Relaxed surfaces of CoFe3Si4 (P3)

Miller indices refer to the conventional cell with roughly a = 6.2 Å, c = 7.6 Å. A slab's termination, or an adsorbate's site, needn't be the most stable one. Unless it was free, the lattice is the bulk crystal's, which may come from another functional.

A (02-21) slab (15 Co, 45 Fe and 60 Si atoms, net moment 24.1 μB), relaxed in PBEsol with the first 48 atoms held:
120
Lattice="6.2287 0 0 -3.1144 16.1709 0 0 0 26.5941" pbc="T T F"
Si 3.114 0.671 11.228
Si 5.226 2.359 11.229
Si 2.549 5.066 11.218
Si 0 6.059 11.229
Si 2.134 7.76 11.237
Si -0.567 10.452 11.25
Si 3.114 11.438 11.233
Si -0.979 13.159 11.239
Si 2.545 15.84 11.224
Co 4.675 4.498 11.896
Fe 1.56 9.884 11.865
Fe -1.552 15.286 11.893
Si 1.57 2.687 12.155
Si 4.663 8.088 12.166
Si 1.544 13.486 12.162
Fe 0 0.995 13.021
Fe 3.824 2.211 13.029
Co 0.871 4.893 13.011
Fe 3.114 6.375 13.024
Fe 0.683 7.598 13.016
Fe 3.958 10.295 13.024
Fe 0 11.803 13.011
Co -2.432 12.98 13.017
Fe 0.869 15.68 13.007
Si 2.134 0.574 13.78
Si -0.567 3.266 13.792
Si 3.114 4.252 13.775
Si -0.979 5.973 13.782
Si 2.545 8.655 13.767
Si 0 9.656 13.771
Si 2.112 11.344 13.771
Si -0.565 14.051 13.761
Si 3.114 15.045 13.771
Fe 1.56 2.699 14.407
Fe -1.552 8.1 14.435
Co 1.561 13.483 14.439
Si 4.663 0.902 14.709
Si 1.544 6.3 14.705
Si -1.544 11.672 14.698
Fe 0.683 0.412 15.559
Fe 3.958 3.109 15.567
Fe 0 4.617 15.554
Co 3.797 5.794 15.56
Fe 0.869 8.494 15.55
Fe 3.114 9.98 15.563
Fe 0.71 11.196 15.572
Co -2.244 13.878 15.554
Fe 0 15.36 15.567
Si 4.701 0.896 7.168
Si 1.589 6.286 7.162
Si -1.559 11.678 7.177
Fe 0.667 0.333 8.028
Fe -0.039 4.668 8.016
Fe 3.777 5.711 8.028
Fe 0.958 8.488 8.019
Fe 3.093 10.059 8.024
Fe -2.155 13.859 8.028
Fe -0.032 15.451 8.038
Co 4.067 3.086 8.067
Co 0.649 11.122 8.061
Si 0.031 2.446 8.52
Si 2.121 4.16 8.531
Si -0.569 6.885 8.533
Si 2.547 12.266 8.54
Si 0.019 13.231 8.54
Si 2.132 14.932 8.52
Si 2.548 1.487 8.559
Si 3.135 7.827 8.55
Si -0.991 9.546 8.559
Fe 4.672 0.893 9.439
Fe 1.548 6.29 9.44
Co -1.552 11.687 9.464
Si 4.677 4.498 9.687
Si 1.571 9.874 9.67
Si -1.58 15.266 9.684
Co 0.727 3.979 10.441
Fe 0.72 14.769 10.441
Fe 0.842 1.339 10.461
Fe 3.095 2.788 10.458
Fe 3.979 6.725 10.452
Fe -0.023 8.169 10.463
Fe 3.846 9.388 10.464
Co 0.865 12.115 10.466
Fe 3.083 13.548 10.461
Si 2.546 1.462 16.303
Si -0.022 2.467 16.298
Si 2.116 4.171 16.31
Si -0.576 6.871 16.31
Si 3.104 7.85 16.31
Si -0.974 9.576 16.308
Si 2.562 12.237 16.322
Si 0.011 13.243 16.332
Si 2.137 14.964 16.316
Fe 4.666 0.911 16.997
Co 1.54 6.301 16.98
Fe -1.541 11.695 16.985
Si 4.679 4.505 17.208
Si 1.558 9.883 17.196
Si -1.563 15.279 17.209
Fe 0.895 1.353 18.098
Fe 3.074 2.823 18.139
Fe 0.715 3.965 18.131
Co 4.01 6.722 18.096
Fe 3.82 9.344 18.146
Fe 3.056 13.571 18.119
Co 0.726 14.74 18.103
Fe -0.038 8.214 18.157
Fe 0.902 12.107 18.181
Si 3.054 0.648 18.827
Si 5.274 2.37 18.844
Si -0.054 6.047 18.839
Si -0.973 13.223 18.849
Si 2.595 15.807 18.819
Si 2.54 5.081 18.863
Si 2.148 7.743 18.855
Si -0.581 10.453 18.864
Si 3.135 11.454 18.864
Fe 1.564 9.889 19.345
Co -1.556 15.29 19.337
Fe 4.645 4.454 19.373

A (2-1-11) slab (12 Co, 36 Fe and 48 Si atoms, net moment 20.7 μB), relaxed in PBEsol with the first 38 atoms held:
96
Lattice="9.8436 0 0 3.9316 9.0244 0 0 0 25.7256" pbc="T T F"
Si 11.128 3.679 10.764
Fe 11.986 5.795 10.911
Fe 8.675 3.534 10.952
Co 6.177 4.523 11.057
Si 9.527 5.838 11.145
Si 6.938 6.695 11.066
Si 3.878 4.39 11.201
Co 4.643 6.735 11.232
Si 11.133 7.968 11.702
Co 8.029 1.09 11.87
Fe 8.681 7.836 11.918
Si 3.005 1.968 12.028
Fe 6.179 8.826 12.021
Si 5.573 1.128 12.105
Si 3.887 8.71 12.143
Fe 10.559 2.011 12.194
Si 7.193 3.256 12.691
Fe 8.031 5.39 12.836
Fe 4.768 3.124 12.89
Fe 2.227 4.103 13.007
Si 2.99 6.258 12.984
Si 9.788 3.979 13.106
Si 5.596 5.408 13.073
Fe 10.553 6.327 13.131
Si 7.187 7.545 13.647
Fe 4.113 0.637 13.794
Fe 4.734 7.4 13.835
Si 8.909 1.537 13.949
Co 12.079 8.39 13.94
Si 1.654 0.68 14.028
Co 6.614 1.577 14.115
Si 9.78 8.256 14.084
Si 3.26 2.81 14.585
Fe 10.651 2.679 14.801
Co 4.087 4.957 14.753
Fe 8.149 3.668 14.904
Si 8.907 5.835 14.911
Si 11.476 4.994 14.988
Fe 9.833 6.629 7.238
Si 7.516 6.868 7.218
Si 5.032 7.699 7.203
Fe 4.124 5.592 7.288
Si 11.705 5.317 7.387
Fe 12.531 7.579 7.452
Si 9.114 8.847 7.839
Fe 5.985 1.926 8.113
Co 0.307 0.633 8.215
Si 7.847 0.637 8.223
Si 3.631 1.929 8.201
Si 10.823 2.792 8.19
Fe 6.734 8.777 8.177
Co 8.586 2.806 8.475
Si 5.235 4.073 8.635
Fe 2.754 3.927 8.974
Co 6.102 6.237 8.951
Si 7.841 4.821 9.146
Fe 10.124 4.945 9.122
Si 10.872 7.159 9.199
Si 3.644 6.251 9.285
Fe 8.565 7.163 9.325
Si 5.223 8.417 9.82
Fe 2.138 1.551 9.972
Fe 12.644 8.277 9.992
Fe 6.169 0.231 10.132
Si 6.934 2.398 10.097
Si 3.892 0.133 10.229
Si 9.523 1.529 10.183
Fe 4.639 2.474 10.245
Si 5.859 3.559 15.082
Fe 6.604 5.878 15.062
Si 3.256 7.096 15.555
Fe 10.648 6.981 15.747
Fe 0.171 0.258 15.751
Si 7.525 0.239 15.874
Si 4.944 1.137 15.89
Fe 8.136 7.965 15.856
Si 5.83 7.837 16.011
Fe 2.627 1.162 16.051
Si 9.175 2.439 16.625
Fe 9.979 4.578 16.639
Fe 6.804 2.234 16.718
Co 4.2 3.25 16.757
Si 1.899 3.235 17.031
Si 7.572 4.498 16.999
Si 4.929 5.407 16.989
Co 2.631 5.473 16.952
Si 9.135 6.61 17.495
Co 9.996 8.799 17.525
Fe 6.804 6.558 17.584
Fe 4.1 7.601 17.69
Fe 8.552 0.536 17.839
Si 1.089 0.67 17.952
Si 11.655 7.314 17.973
Si 7.641 8.69 17.987
Si 5.304 1.879 18.336
Fe 3.024 1.776 18.402
